Relaxed structures from a DFT study of Co at the Σ13 (320)[001] symmetric tilt grain boundary in fcc Cu

They can include metastable forms and reference structures, such as a clean host or a free molecule. Learned potentials proposed many of the starting structures, and made any amorphous part.

A bicrystal and its third vector (CoCu149, net moment 2.1 μB), relaxed in r2SCAN:
150
Lattice="5.3635 6.4461 -0.0015 -5.3635 6.4461 -0.0015 0 -0.0058 25.3607" pbc="T T T"
Cu -1.788 2.514 0.002
Cu 1.788 2.514 0.001
Cu -3.575 6.286 0.003
Cu 0.001 6.287 0.002
Cu 3.575 6.287 0.001
Cu 0.001 8.96 0.001
Cu -1.787 4.938 1.139
Cu 1.788 4.938 1.137
Cu -0.001 11.384 1.137
Cu 0 1.018 1.28
Cu -1.788 7.463 1.277
Cu 1.788 7.464 1.28
Cu 0 3.439 1.754
Cu -1.788 9.886 1.751
Cu 1.788 9.887 1.752
Cu -3.576 5.961 2.463
Cu 0.001 5.962 2.464
Cu 3.575 5.961 2.462
Cu -3.576 8.454 2.734
Cu 0 8.455 2.735
Cu 3.576 8.456 2.735
Cu -1.787 4.435 3.453
Cu 1.788 4.434 3.452
Cu 0 10.88 3.452
Cu -0.001 0.515 3.837
Cu -1.787 6.961 3.834
Cu 1.788 6.962 3.837
Cu 0 2.964 4.31
Cu -1.789 9.41 4.307
Cu 1.788 9.411 4.308
Cu -3.575 5.447 4.904
Cu 0.002 5.445 4.907
Cu 3.575 5.446 4.905
Cu -3.576 7.939 5.288
Cu 0 7.939 5.289
Cu 3.575 7.94 5.29
Cu -1.786 3.951 5.881
Cu 1.788 3.95 5.884
Cu -0.001 10.397 5.88
Cu -1.786 6.439 6.338
Cu 1.788 6.438 6.341
Cu -0.002 12.885 6.335
Cu 0 2.479 6.798
Cu -1.789 8.925 6.796
Cu 1.787 8.926 6.796
Cu -3.575 4.938 7.382
Cu 0.002 4.936 7.393
Cu 3.575 4.936 7.391
Cu -3.576 7.431 7.771
Cu 0.001 7.431 7.775
Cu 3.573 7.431 7.775
Cu -1.787 3.465 8.367
Cu 1.788 3.464 8.378
Cu 0 9.911 8.366
Cu -1.788 5.917 8.839
Cu 1.788 5.911 8.847
Cu 0.001 12.364 8.838
Cu -0.003 1.995 9.229
Cu -1.785 8.441 9.226
Cu 1.788 8.44 9.229
Cu -3.575 4.43 9.919
Cu -0.007 4.418 9.952
Cu 3.582 4.417 9.95
Cu -3.576 6.924 10.216
Cu -0.001 6.907 10.217
Cu 3.577 6.906 10.217
Cu -1.804 2.99 10.921
Cu 1.788 2.986 10.937
Cu 0.016 9.436 10.92
Cu -1.81 5.416 11.403
Cu 1.788 5.402 11.402
Cu 0.022 11.862 11.401
Cu -0.014 1.499 11.544
Cu -1.774 7.945 11.541
Cu 1.789 7.923 11.547
Cu -0.023 3.912 12.682
Cu -3.576 6.645 12.68
Cu -0.004 6.569 12.681
Cu 3.581 6.568 12.681
Cu -1.765 10.358 12.679
Co 1.788 10.353 12.67
Cu -0.017 1.497 13.822
Cu -1.77 7.943 13.819
Cu 1.789 7.897 13.825
Cu -1.813 5.411 13.959
Cu 1.788 5.388 13.958
Cu 0.026 11.857 13.957
Cu -1.814 2.984 14.437
Cu 1.789 2.977 14.424
Cu 0.027 9.43 14.435
Cu -3.575 6.919 15.144
Cu -0.005 6.896 15.146
Cu 3.581 6.896 15.146
Cu -0.011 4.407 15.409
Cu 3.587 4.407 15.407
Cu -3.576 4.424 15.452
Cu -0.004 1.987 16.137
Cu -1.783 8.433 16.134
Cu 1.788 8.429 16.136
Cu -1.79 5.908 16.526
Cu 1.788 5.9 16.512
Cu 0.003 12.354 16.524
Cu -1.788 3.455 16.997
Cu 1.788 3.455 16.982
Cu 0 9.902 16.996
Cu -3.575 7.422 17.588
Cu 0.003 7.42 17.588
Cu 3.574 7.42 17.588
Cu -3.576 4.928 17.986
Cu 0.001 4.926 17.971
Cu 3.574 4.926 17.969
Cu 0.001 2.469 18.567
Cu -1.788 8.915 18.564
Cu 1.788 8.916 18.567
Cu -1.786 6.428 19.024
Cu 1.788 6.427 19.02
Cu -0.001 12.875 19.021
Cu -1.786 3.941 19.484
Cu 1.788 3.94 19.477
Cu -0.002 10.387 19.483
Cu -3.575 7.929 20.072
Cu 0.001 7.929 20.072
Cu 3.576 7.929 20.072
Cu -3.576 5.437 20.462
Cu 0.002 5.435 20.458
Cu 3.574 5.435 20.456
Cu 0.001 2.954 21.056
Cu -1.788 9.4 21.053
Cu 1.788 9.401 21.054
Cu -0.001 0.504 21.528
Cu -1.787 6.951 21.525
Cu 1.788 6.951 21.525
Cu -1.787 4.424 21.912
Cu 1.788 4.423 21.909
Cu 0 10.87 21.911
Cu -3.575 8.444 22.626
Cu 0 8.445 22.627
Cu 3.576 8.445 22.626
Cu -3.576 5.951 22.903
Cu 0.001 5.951 22.901
Cu 3.575 5.95 22.899
Cu 0 3.428 23.612
Cu -1.788 9.874 23.609
Cu 1.788 9.875 23.611
Cu 0 1.006 24.085
Cu -1.788 7.452 24.082
Cu 1.788 7.453 24.082
Cu -1.787 4.927 24.226
Cu 1.788 4.927 24.224
Cu -0.001 11.373 24.225

A bicrystal and its third vector (CoCu49, net moment 1.9 μB), relaxed in r2SCAN:
50
Lattice="3.5757 0 0 1.7878 6.4461 0.0001 0 0.0005 25.4026" pbc="T T T"
Cu 1.789 2.506 0
Cu 3.576 6.28 0
Cu 1.788 4.932 1.138
Cu 3.576 1.012 1.28
Cu 3.576 3.434 1.758
Cu 3.576 5.957 2.464
Cu 1.788 2.005 2.74
Cu 1.788 4.433 3.456
Cu 3.576 0.515 3.841
Cu 3.575 2.965 4.316
Cu 3.575 5.45 4.91
Cu 1.788 1.497 5.298
Cu 1.787 3.957 5.889
Cu 1.788 6.445 6.349
Cu 3.575 2.488 6.809
Cu 3.575 4.947 7.397
Cu 1.788 0.997 7.787
Cu 1.787 3.478 8.384
Cu 1.787 5.93 8.854
Cu 3.575 2.009 9.244
Cu 3.575 4.44 9.948
Cu 1.788 0.482 10.232
Cu 1.788 3.01 10.952
Cu 1.787 5.429 11.426
Cu 3.575 1.509 11.56
Cu 1.788 0.19 12.702
Co 3.576 3.936 12.704
Cu 3.576 1.509 13.844
Cu 1.788 5.429 13.979
Cu 1.788 3.009 14.453
Cu 1.788 0.481 15.173
Cu 3.576 4.44 15.457
Cu 3.576 2.009 16.16
Cu 1.788 5.93 16.55
Cu 1.789 3.478 17.02
Cu 1.789 0.997 17.616
Cu 3.576 4.947 18.007
Cu 3.576 2.488 18.595
Cu 1.789 6.445 19.054
Cu 1.789 3.957 19.514
Cu 1.789 1.497 20.105
Cu 3.577 5.45 20.494
Cu 3.577 2.965 21.087
Cu 3.577 0.515 21.562
Cu 1.789 4.433 21.947
Cu 1.789 2.006 22.663
Cu 3.576 5.958 22.938
Cu 3.577 3.435 23.645
Cu 3.576 1.012 24.123
Cu 1.789 4.932 24.265
